Relaxed structures: Pnma Ir3Si4(100) on I4/mmm MoSi2(001)

5 cells of Ir3Si4(100) on 11 of MoSi2(001), with [011] along [120]; the film is strained by +4.5% and +0.8% in the plane and −1.1% along its normal. The learned potential PET-MAD placed the film on the substrate, for up to three pairs of terminations. DFT then relaxed up to 6 Å on each side of the interface, with the rest of the substrate held and the rest of the film rigid, and the same atoms of each slab alone.

The interface (60 Ir, 33 Mo and 146 Si atoms), relaxed in r2SCAN+rVV10:
239
Lattice="3.1979 6.3958 0 -12.7916 9.5937 0 0 0 43.2" pbc="T T F"
Si -1.597 1.596 7.057
Si -4.794 4.794 7.057
Si -1.597 4.794 7.057
Si 1.601 4.794 7.057
Si -7.992 7.992 7.057
Si -4.794 7.992 7.057
Si -1.596 7.992 7.057
Si -11.19 11.19 7.057
Si -7.992 11.19 7.057
Si -4.794 11.19 7.057
Si -7.992 14.388 7.057
Mo -3.198 3.196 8.297
Mo 0 3.196 8.297
Mo -6.396 6.394 8.297
Mo -3.198 6.394 8.297
Mo 0 6.394 8.297
Mo 3.198 6.394 8.297
Mo -9.594 9.592 8.297
Mo -6.396 9.592 8.297
Mo -3.198 9.592 8.297
Mo -9.594 12.79 8.297
Mo -6.396 12.79 8.297
Si -1.599 1.598 9.553
Si -4.796 4.795 9.553
Si -1.599 4.795 9.553
Si 1.599 4.795 9.553
Si -7.994 7.993 9.553
Si -4.796 7.993 9.553
Si -1.599 7.993 9.553
Si -11.192 11.191 9.553
Si -7.994 11.191 9.553
Si -4.796 11.191 9.553
Si -7.994 14.389 9.553
Si 0 0 10.856
Si -3.198 3.198 10.856
Si 0 3.198 10.856
Si -6.396 6.396 10.856
Si -3.198 6.396 10.856
Si 0 6.396 10.856
Si -9.594 9.594 10.856
Si -6.396 9.594 10.856
Si -3.198 9.594 10.856
Si -9.594 12.792 10.856
Si -6.396 12.792 10.856
Mo -1.599 1.599 12.128
Mo -4.797 4.797 12.128
Mo -1.599 4.797 12.128
Mo 1.599 4.797 12.128
Mo -7.995 7.995 12.128
Mo -4.797 7.995 12.128
Mo -1.599 7.995 12.128
Mo -11.193 11.193 12.128
Mo -7.995 11.193 12.128
Mo -4.797 11.193 12.128
Mo -7.995 14.391 12.128
Si -3.195 3.204 13.428
Si -0.009 3.198 13.437
Si -6.395 6.395 13.393
Si -3.194 6.41 13.428
Si -0.019 6.391 13.427
Si -12.77 9.599 13.416
Si -9.612 9.593 13.425
Si -6.371 9.586 13.397
Si -3.226 9.584 13.427
Si -9.584 12.786 13.426
Si -6.39 12.795 13.428
Si -1.603 1.601 14.731
Si -4.783 4.784 14.681
Si 1.626 4.762 14.697
Si -8.005 7.993 14.69
Si -7.956 11.181 14.705
Si -4.798 11.203 14.745
Si -1.627 4.821 14.831
Si -4.811 7.959 14.787
Si -1.617 8.028 14.768
Si -11.174 11.216 14.796
Si -7.976 14.373 14.818
Mo -6.453 6.34 15.913
Mo -6.378 9.578 15.931
Mo 0.001 3.22 16.045
Mo -3.205 9.619 16.018
Mo -9.572 15.962 15.981
Mo -3.186 3.191 16.104
Mo -3.219 6.405 16.051
Mo -9.558 12.759 16.093
Mo -6.386 12.82 16.083
Mo -0.027 6.426 16.155
Mo -9.59 9.609 16.16
Si 1.641 4.833 17.086
Si -4.897 4.942 17.056
Si -7.833 7.934 17.098
Si -7.845 11.089 17.097
Si -1.442 1.492 17.161
Si -1.713 8.014 17.315
Si -11.413 11.118 17.471
Si -4.981 11.069 17.505
Si -1.66 5.042 17.658
Si -7.788 14.611 17.727
Si -4.175 8.225 17.877
Si -6.312 6.523 18.573
Si -8.8 9.555 18.647
Si -3.932 3.535 18.676
Si 0.52 6.466 18.669
Si -10.119 12.959 18.704
Ir -6.384 8.908 18.844
Ir -1.761 2.909 18.917
Ir -7.901 12.427 18.936
Ir 2.879 5.763 18.967
Ir -3.938 5.936 19.013
Ir -2.474 8.789 19.712
Ir -4.815 11.769 19.937
Ir 0.998 2.265 19.957
Ir -1.047 5.496 20.127
Ir -10.226 8.546 20.183
Si -5.647 4.745 20.367
Si -7.838 7.794 20.4
Si -0.407 7.949 20.435
Si 1.239 4.689 20.452
Si -9.572 11.099 20.452
Si -5.551 9.261 21.099
Si -7.321 12.524 21.231
Si -9.301 15.697 21.238
Si -1.496 3.013 21.255
Si -3.491 6.143 21.296
Si -7.223 5.95 22.117
Si -2.117 9.18 22.055
Si -0.163 6.027 22.236
Si -9.155 9.167 22.202
Si -11.04 12.38 22.163
Ir -0.198 1.573 22.748
Ir -5.136 5.077 22.729
Ir -4.099 8.008 22.707
Ir -7.075 8.236 22.713
Ir 0.024 8.32 22.731
Ir -5.967 11.124 22.729
Ir -8.95 11.454 22.73
Ir -2.122 4.802 22.802
Ir 1.911 5.07 22.762
Ir -7.895 14.34 22.825
Si -0.062 3.848 23.808
Si -9.017 7.011 23.796
Si -2.009 7.108 23.776
Si -10.937 10.238 23.8
Si -3.884 10.249 23.764
Si -3.585 3.85 24.491
Si -5.504 7.048 24.491
Si 1.532 7.048 24.491
Si -7.423 10.246 24.491
Si -9.341 13.443 24.491
Ir -5.654 4.778 25.517
Ir 1.382 4.778 25.517
Ir -7.572 7.976 25.517
Ir -0.537 7.976 25.517
Ir -9.491 11.174 25.517
Ir 0.312 1.848 25.574
Ir -1.606 5.045 25.574
Ir -10.56 8.243 25.574
Ir -3.525 8.243 25.574
Ir -5.444 11.441 25.574
Si -1.768 2.773 26.11
Si -3.687 5.971 26.11
Si -5.605 9.169 26.11
Si -7.524 12.367 26.11
Si -9.443 15.565 26.11
Si -7.056 6.098 27.09
Si -0.02 6.098 27.09
Si -8.975 9.296 27.09
Si -1.939 9.296 27.09
Si -10.893 12.494 27.09
Si -0.397 1.459 27.895
Si -2.315 4.657 27.895
Si -4.234 7.855 27.895
Si -6.153 11.053 27.895
Si -8.071 14.25 27.895
Ir -2.74 2.216 28.22
Ir -4.659 5.413 28.22
Ir 2.376 5.413 28.22
Ir -6.578 8.611 28.22
Ir -8.497 11.809 28.22
Ir -0.632 5.697 29.393
Ir -9.586 8.895 29.393
Ir -2.551 8.894 29.393
Ir -11.505 12.092 29.393
Ir -4.47 12.092 29.393
Si -1.062 3.254 29.721
Si -2.981 6.452 29.721
Si -11.935 9.65 29.721
Si -4.9 9.65 29.721
Si -6.819 12.848 29.721
Si -5.281 5.02 30.524
Si 1.754 5.02 30.524
Si -7.2 8.218 30.524
Si -0.164 8.218 30.524
Si -9.119 11.416 30.524
Si 0.322 1.929 31.514
Si -1.597 5.126 31.514
Si -10.551 8.324 31.514
Si -3.516 8.324 31.514
Si -5.435 11.522 31.514
Ir -1.756 2.849 32.048
Ir -3.675 6.047 32.048
Ir -5.594 9.245 32.048
Ir -7.512 12.443 32.048
Ir -9.431 15.641 32.048
Ir -6.676 6.37 32.053
Ir 0.359 6.369 32.053
Ir -8.595 9.567 32.053
Ir -1.559 9.567 32.053
Ir -10.513 12.765 32.053
Si 0.215 4.077 33.131
Si -8.739 7.275 33.131
Si -1.704 7.275 33.131
Si -10.658 10.473 33.131
Si -3.623 10.473 33.131
Si -3.348 4.046 33.834
Si -5.266 7.244 33.834
Si 1.769 7.244 33.834
Si -7.185 10.442 33.834
Si -9.104 13.64 33.834
Ir -7.219 6.023 34.811
Ir -0.184 6.023 34.811
Ir -9.138 9.221 34.811
Ir -2.102 9.221 34.811
Ir -11.056 12.419 34.811
Ir -1.288 3.125 34.867
Ir -3.207 6.322 34.867
Ir -12.161 9.52 34.867
Ir -5.125 9.52 34.867
Ir -7.044 12.718 34.867
Si -5.172 5.087 35.443
Si 1.863 5.087 35.443
Si -7.091 8.285 35.443
Si -0.055 8.285 35.443
Si -9.009 11.483 35.443
Si 0.164 1.819 36.237
Si -1.755 5.017 36.237
Si -10.709 8.215 36.237
Si -3.674 8.215 36.237
Si -5.592 11.413 36.237

The strained slab of Pnma Ir3Si4(100) alone (60 Ir and 80 Si atoms), relaxed in r2SCAN+rVV10:
140
Lattice="3.1979 6.3958 0 -12.7916 9.5937 0 0 0 30.72" pbc="T T F"
Si -6.522 6.545 6.583
Si 0.505 6.54 6.578
Si -8.448 9.736 6.578
Si -1.403 9.741 6.582
Si -10.354 12.943 6.585
Ir -2.477 2.448 6.907
Ir -4.396 5.651 6.907
Ir 2.635 5.656 6.907
Ir -6.319 8.851 6.907
Ir -8.231 12.04 6.907
Ir 0.739 2.329 7.978
Ir -1.186 5.525 7.98
Ir -10.14 8.722 7.981
Ir -3.1 8.724 7.979
Ir -5.02 11.922 7.978
Si -5.992 4.68 8.303
Si 1.042 4.68 8.303
Si -7.912 7.878 8.304
Si -0.875 7.876 8.304
Si -9.829 11.074 8.303
Si -1.74 2.925 9.057
Si -3.659 6.123 9.058
Si -5.578 9.321 9.057
Si -7.496 12.518 9.058
Si -9.415 15.717 9.057
Si -7.389 5.997 10.072
Si -0.354 5.997 10.073
Si -9.308 9.195 10.073
Si -2.272 9.195 10.073
Si -11.227 12.393 10.072
Ir -5.3 5.083 10.608
Ir 1.736 5.083 10.608
Ir -7.218 8.28 10.608
Ir -0.183 8.28 10.608
Ir -9.137 11.478 10.608
Ir -0.387 1.559 10.66
Ir -2.306 4.756 10.661
Ir -4.224 7.954 10.66
Ir -6.143 11.152 10.661
Ir -8.062 14.35 10.661
Si -0.24 3.845 11.674
Si -9.194 7.043 11.674
Si -2.159 7.043 11.674
Si -11.113 10.241 11.674
Si -4.077 10.241 11.674
Si -3.766 3.846 12.377
Si -5.685 7.044 12.377
Si 1.351 7.044 12.377
Si -7.603 10.242 12.377
Si -9.522 13.44 12.377
Ir -5.834 4.774 13.404
Ir 1.201 4.774 13.404
Ir -7.753 7.972 13.404
Ir -0.718 7.972 13.404
Ir -9.672 11.17 13.404
Ir 0.132 1.844 13.46
Ir -1.787 5.042 13.46
Ir -10.741 8.24 13.46
Ir -3.706 8.24 13.46
Ir -5.624 11.438 13.46
Si -1.948 2.769 13.996
Si -3.867 5.967 13.996
Si -5.786 9.165 13.996
Si -7.705 12.363 13.996
Si -9.623 15.561 13.996
Si -7.237 6.095 14.976
Si -0.201 6.095 14.976
Si -9.155 9.293 14.976
Si -2.12 9.293 14.976
Si -11.074 12.491 14.976
Si -0.577 1.455 15.781
Si -2.496 4.653 15.781
Si -4.415 7.851 15.781
Si -6.334 11.049 15.781
Si -8.252 14.247 15.781
Ir -2.921 2.212 16.106
Ir -4.84 5.41 16.106
Ir 2.195 5.41 16.106
Ir -6.759 8.608 16.106
Ir -8.678 11.806 16.106
Ir 1.106 2.495 17.279
Ir -0.813 5.693 17.279
Ir -9.767 8.891 17.279
Ir -2.732 8.891 17.279
Ir -4.65 12.089 17.279
Si -1.243 3.25 17.607
Si -3.162 6.448 17.607
Si -12.116 9.646 17.607
Si -5.081 9.646 17.607
Si -7 12.844 17.607
Si -5.462 5.016 18.41
Si 1.573 5.016 18.41
Si -7.381 8.214 18.41
Si -0.345 8.214 18.41
Si -9.299 11.412 18.41
Si 0.141 1.925 19.4
Si -1.778 5.123 19.4
Si -10.732 8.321 19.4
Si -3.697 8.321 19.4
Si -5.616 11.519 19.4
Ir -1.937 2.846 19.934
Ir -3.856 6.043 19.934
Ir -6.857 6.366 19.939
Ir 0.179 6.366 19.939
Ir -5.774 9.241 19.934
Ir -8.775 9.564 19.939
Ir -1.74 9.564 19.939
Ir -7.693 12.439 19.934
Ir -10.694 12.762 19.939
Ir -9.612 15.637 19.934
Si 0.034 4.074 21.017
Si -8.92 7.271 21.017
Si -1.885 7.271 21.017
Si -10.839 10.469 21.017
Si -3.803 10.469 21.017
Si -3.528 4.043 21.72
Si -5.447 7.24 21.72
Si 1.588 7.24 21.72
Si -7.366 10.438 21.72
Si -9.285 13.636 21.72
Ir -7.4 6.02 22.697
Ir -0.364 6.02 22.697
Ir -9.318 9.217 22.697
Ir -2.283 9.217 22.697
Ir -11.237 12.415 22.697
Ir -1.469 3.121 22.753
Ir -3.387 6.319 22.753
Ir -12.342 9.517 22.753
Ir -5.306 9.517 22.753
Ir -7.225 12.715 22.753
Si -5.353 5.083 23.329
Si 1.683 5.083 23.329
Si -7.271 8.281 23.329
Si -0.236 8.281 23.329
Si -9.19 11.479 23.329
Si -0.017 1.815 24.123
Si -1.936 5.013 24.123
Si -10.89 8.211 24.123
Si -3.854 8.211 24.123
Si -5.773 11.409 24.123

The interface (60 Ir, 33 Mo and 146 Si atoms), relaxed in r2SCAN+rVV10:
239
Lattice="3.1979 6.3958 0 -12.7916 9.5937 0 0 0 43.2" pbc="T T F"
Si -1.597 1.596 7.13
Si -4.794 4.794 7.13
Si -1.597 4.794 7.13
Si 1.601 4.794 7.13
Si -7.992 7.992 7.13
Si -4.794 7.992 7.13
Si -1.596 7.992 7.13
Si -11.19 11.19 7.13
Si -7.992 11.19 7.13
Si -4.794 11.19 7.13
Si -7.992 14.388 7.13
Mo -3.198 3.196 8.369
Mo 0 3.196 8.369
Mo -6.396 6.394 8.369
Mo -3.198 6.394 8.369
Mo 0 6.394 8.369
Mo 3.198 6.394 8.369
Mo -9.594 9.592 8.369
Mo -6.396 9.592 8.369
Mo -3.198 9.592 8.369
Mo -9.594 12.79 8.369
Mo -6.396 12.79 8.369
Si -1.599 1.598 9.625
Si -4.796 4.795 9.625
Si -1.599 4.795 9.625
Si 1.599 4.795 9.625
Si -7.994 7.993 9.625
Si -4.796 7.993 9.625
Si -1.599 7.993 9.625
Si -11.192 11.191 9.625
Si -7.994 11.191 9.625
Si -4.796 11.191 9.625
Si -7.994 14.389 9.625
Si 0 0 10.929
Si -3.198 3.198 10.929
Si 0 3.198 10.929
Si -6.396 6.396 10.929
Si -3.198 6.396 10.929
Si 0 6.396 10.929
Si -9.594 9.594 10.929
Si -6.396 9.594 10.929
Si -3.198 9.594 10.929
Si -9.594 12.792 10.929
Si -6.396 12.792 10.929
Mo -1.599 1.599 12.2
Mo -4.797 4.797 12.2
Mo -1.599 4.797 12.2
Mo 1.599 4.797 12.2
Mo -7.995 7.995 12.2
Mo -4.797 7.995 12.2
Mo -1.599 7.995 12.2
Mo -11.193 11.193 12.2
Mo -7.995 11.193 12.2
Mo -4.797 11.193 12.2
Mo -7.995 14.391 12.2
Si -3.194 3.198 13.475
Si 0.003 3.196 13.467
Si -6.393 6.401 13.481
Si -3.192 6.396 13.486
Si 0.004 6.388 13.465
Si -9.609 9.602 13.495
Si -6.394 9.598 13.493
Si -3.194 9.594 13.47
Si -9.599 12.793 13.496
Si -6.401 12.798 13.478
Si -9.592 15.985 13.485
Si -1.591 1.592 14.76
Si -4.771 4.795 14.803
Si -1.593 4.812 14.785
Si 1.595 4.782 14.796
Si -8.011 8.024 14.825
Si -4.788 7.992 14.833
Si -1.598 7.988 14.793
Si -11.198 11.196 14.836
Si -8.007 11.206 14.836
Si -4.792 11.203 14.818
Si -8.021 14.392 14.844
Mo -3.183 3.205 16.022
Mo -0.023 3.211 15.976
Mo 0.011 6.371 16.108
Mo 3.17 6.354 16.146
Mo -3.189 9.592 16.106
Mo -6.38 12.828 16.125
Mo -6.386 6.395 16.185
Mo -3.172 6.374 16.151
Mo -9.603 9.629 16.197
Mo -6.378 9.575 16.162
Mo -9.635 12.798 16.174
Si -1.586 1.602 17.226
Si -1.416 7.973 17.311
Si -8.001 11.274 17.349
Si -1.561 4.718 17.414
Si -4.747 4.796 17.353
Si 1.523 4.759 17.401
Si -4.636 7.935 17.425
Si -7.975 8.059 17.371
Si -4.885 11.133 17.366
Si -11.531 11.228 17.424
Si -7.995 14.445 17.434
Si -2.807 9.448 18.518
Si -6.418 12.88 18.647
Si -6.661 6.23 18.663
Si -0.04 6.361 18.713
Si -6.036 9.226 18.92
Si -9.288 9.716 18.877
Si -10.274 12.523 18.874
Si -3.398 6.026 19.046
Si -9.479 15.727 19.025
Si -1.984 2.57 19.241
Ir -8.213 11.752 19.703
Ir -1.072 8.232 19.791
Ir 0.419 1.941 19.875
Ir -5.406 4.767 19.933
Ir -1.517 4.824 19.856
Ir 1.412 4.836 19.872
Ir -7.857 7.869 19.87
Ir -4.005 8.131 19.925
Ir -10.714 8.18 19.947
Ir -5.238 11.225 19.867
Si -3.488 3.862 20.955
Si -5.705 6.965 21.043
Si 1.605 7.054 20.956
Si -7.378 10.064 21.04
Si -9.377 13.5 21.015
Si -10.961 10.257 21.436
Si -2.074 7.014 21.617
Si -0.058 3.809 21.655
Si -9.135 7.001 21.738
Si -3.901 10.188 21.704
Ir -0.023 8.253 22.626
Ir -8.975 11.468 22.552
Ir -0.202 1.521 22.669
Ir -2.126 4.747 22.667
Ir -5.143 5.045 22.71
Ir 1.893 5.038 22.713
Ir -4.087 7.921 22.682
Ir -7.085 8.246 22.691
Ir -5.978 11.148 22.663
Ir -7.931 14.356 22.728
Si -0.185 5.989 23.215
Si -2.104 9.142 23.23
Si -9.179 9.218 23.213
Si -11.045 12.335 23.212
Si -7.213 5.961 23.259
Si -1.62 2.883 24.218
Si -3.538 6.081 24.218
Si -5.457 9.279 24.218
Si -7.376 12.476 24.218
Si -9.295 15.674 24.218
Si -5.833 4.639 25.023
Si 1.202 4.639 25.023
Si -7.752 7.837 25.023
Si -0.717 7.837 25.023
Si -9.671 11.035 25.023
Ir 0.777 2.198 25.348
Ir -1.142 5.396 25.348
Ir -10.096 8.594 25.348
Ir -3.061 8.594 25.348
Ir -4.979 11.792 25.348
Ir -2.231 2.481 26.521
Ir -4.15 5.679 26.521
Ir -6.069 8.877 26.521
Ir -7.988 12.075 26.521
Ir -9.906 15.273 26.521
Si -6.499 6.434 26.848
Si 0.536 6.434 26.848
Si -8.418 9.632 26.848
Si -1.383 9.632 26.848
Si -10.337 12.83 26.848
Si 0.155 1.805 27.652
Si -1.764 5.003 27.652
Si -10.718 8.2 27.652
Si -3.682 8.2 27.652
Si -5.601 11.398 27.652
Si -5.126 5.122 28.631
Si 1.91 5.122 28.631
Si -7.044 8.32 28.631
Si -0.009 8.32 28.631
Si -8.963 11.518 28.631
Ir -1.245 3.128 29.223
Ir -7.202 6.047 29.167
Ir -0.167 6.047 29.167
Ir -3.164 6.326 29.223
Ir -9.121 9.245 29.167
Ir -2.086 9.245 29.167
Ir -12.118 9.524 29.223
Ir -5.082 9.524 29.223
Ir -11.04 12.443 29.167
Ir -7.001 12.722 29.223
Si -3.311 4.053 30.249
Si -5.23 7.251 30.249
Si 1.806 7.251 30.249
Si -7.149 10.449 30.249
Si -9.067 13.647 30.249
Si 0.207 4.051 30.949
Si -8.748 7.249 30.949
Si -1.712 7.249 30.949
Si -10.666 10.447 30.949
Si -3.631 10.447 30.949
Ir -1.767 2.815 32.011
Ir -3.686 6.013 32.011
Ir -6.681 6.344 31.968
Ir 0.355 6.344 31.968
Ir -5.605 9.21 32.011
Ir -8.6 9.542 31.968
Ir -1.564 9.542 31.968
Ir -7.523 12.408 32.011
Ir -10.518 12.74 31.968
Ir -9.442 15.606 32.011
Si 0.322 1.902 32.558
Si -1.597 5.1 32.558
Si -10.551 8.298 32.558
Si -3.515 8.298 32.558
Si -5.434 11.496 32.558
Si -5.326 4.971 33.549
Si 1.709 4.971 33.549
Si -7.245 8.169 33.549
Si -0.209 8.169 33.549
Si -9.164 11.367 33.549
Si -1.043 3.243 34.329
Si -2.962 6.441 34.329
Si -11.916 9.639 34.329
Si -4.881 9.639 34.329
Si -6.8 12.837 34.329
Ir 1.184 2.399 34.657
Ir -0.734 5.597 34.657
Ir -9.689 8.795 34.657
Ir -2.653 8.795 34.657
Ir -4.572 11.993 34.657
Ir -2.674 2.263 35.693
Ir -4.593 5.461 35.693
Ir 2.442 5.461 35.693
Ir -6.512 8.659 35.693
Ir -8.43 11.857 35.693
Si -0.538 1.37 36.027
Si -2.456 4.568 36.027
Si -4.375 7.766 36.027
Si -6.294 10.963 36.027
Si -8.213 14.161 36.027

The strained slab of Pnma Ir3Si4(100) alone (60 Ir and 80 Si atoms), relaxed in r2SCAN+rVV10:
140
Lattice="3.1979 6.3958 0 -12.7916 9.5937 0 0 0 30.72" pbc="T T F"
Si -7.054 6.102 6.625
Si -0.018 6.103 6.625
Si -8.972 9.3 6.624
Si -1.937 9.301 6.625
Si -10.891 12.499 6.625
Si -1.745 2.822 7.395
Si -3.664 6.02 7.395
Si -5.583 9.218 7.395
Si -7.502 12.416 7.395
Si -9.42 15.614 7.395
Ir 0.296 1.882 8.023
Ir -5.636 4.783 7.979
Ir 1.4 4.783 7.98
Ir -1.622 5.08 8.023
Ir -7.554 7.981 7.979
Ir -0.519 7.981 7.979
Ir -10.576 8.277 8.023
Ir -3.541 8.277 8.023
Ir -9.473 11.178 7.979
Ir -5.46 11.475 8.023
Si -3.57 3.856 9.012
Si -5.489 7.054 9.012
Si 1.546 7.054 9.012
Si -7.408 10.251 9.012
Si -9.326 13.449 9.012
Si -0.092 3.82 9.712
Si -9.046 7.017 9.712
Si -2.01 7.017 9.712
Si -10.965 10.215 9.712
Si -3.929 10.215 9.712
Ir -0.238 1.528 10.774
Ir -2.157 4.726 10.774
Ir -5.159 5.036 10.795
Ir 1.876 5.036 10.795
Ir -4.076 7.924 10.774
Ir -7.078 8.234 10.795
Ir -0.042 8.234 10.795
Ir -5.995 11.121 10.774
Ir -8.996 11.432 10.795
Ir -7.913 14.319 10.774
Si -7.237 5.959 11.33
Si -0.201 5.959 11.33
Si -9.155 9.157 11.33
Si -2.12 9.157 11.33
Si -11.074 12.355 11.33
Si -1.633 2.879 12.316
Si -3.552 6.077 12.316
Si -5.471 9.275 12.316
Si -7.389 12.473 12.316
Si -9.308 15.671 12.316
Si -5.847 4.635 13.12
Si 1.189 4.635 13.12
Si -7.765 7.833 13.12
Si -0.73 7.833 13.12
Si -9.684 11.031 13.12
Ir 0.763 2.194 13.445
Ir -1.155 5.392 13.445
Ir -10.109 8.59 13.445
Ir -3.074 8.59 13.445
Ir -4.993 11.788 13.445
Ir -2.245 2.477 14.618
Ir -4.164 5.675 14.618
Ir -6.082 8.873 14.618
Ir -8.001 12.071 14.618
Ir -9.92 15.269 14.618
Si -6.513 6.431 14.946
Si 0.523 6.431 14.946
Si -8.431 9.628 14.946
Si -1.396 9.628 14.946
Si -10.35 12.826 14.946
Si 0.142 1.801 15.749
Si -1.777 4.999 15.749
Si -10.731 8.197 15.749
Si -3.696 8.197 15.749
Si -5.615 11.395 15.749
Si -5.139 5.118 16.728
Si 1.896 5.119 16.728
Si -7.058 8.316 16.728
Si -0.023 8.316 16.728
Si -8.977 11.514 16.728
Ir -1.259 3.124 17.321
Ir -7.216 6.043 17.265
Ir -0.181 6.043 17.265
Ir -3.177 6.322 17.321
Ir -9.135 9.241 17.265
Ir -2.099 9.241 17.265
Ir -12.131 9.52 17.321
Ir -5.096 9.52 17.321
Ir -11.053 12.439 17.265
Ir -7.015 12.718 17.321
Si -3.325 4.049 18.346
Si -5.243 7.247 18.346
Si 1.792 7.247 18.346
Si -7.162 10.445 18.346
Si -9.081 13.643 18.346
Si 0.193 4.047 19.047
Si -8.761 7.245 19.047
Si -1.726 7.245 19.047
Si -10.68 10.443 19.047
Si -3.644 10.443 19.047
Ir -1.781 2.811 20.109
Ir -3.699 6.009 20.109
Ir -6.694 6.34 20.066
Ir 0.341 6.34 20.066
Ir -5.618 9.207 20.109
Ir -8.613 9.538 20.066
Ir -1.578 9.538 20.066
Ir -7.537 12.405 20.109
Ir -10.532 12.736 20.066
Ir -9.456 15.603 20.109
Si 0.309 1.899 20.656
Si -1.61 5.096 20.656
Si -10.564 8.294 20.656
Si -3.529 8.294 20.656
Si -5.448 11.492 20.656
Si -5.34 4.968 21.646
Si 1.696 4.968 21.646
Si -7.258 8.165 21.646
Si -0.223 8.165 21.646
Si -9.177 11.363 21.646
Si -1.057 3.24 22.426
Si -2.976 6.438 22.426
Si -11.93 9.636 22.426
Si -4.894 9.636 22.426
Si -6.813 12.833 22.426
Ir 1.171 2.396 22.755
Ir -0.748 5.593 22.755
Ir -9.702 8.791 22.755
Ir -2.667 8.791 22.755
Ir -4.585 11.989 22.755
Ir -2.688 2.259 23.791
Ir -4.606 5.457 23.791
Ir 2.429 5.457 23.791
Ir -6.525 8.655 23.791
Ir -8.444 11.853 23.791
Si -0.551 1.366 24.125
Si -2.47 4.564 24.125
Si -4.389 7.762 24.125
Si -6.307 10.96 24.125
Si -8.226 14.158 24.125
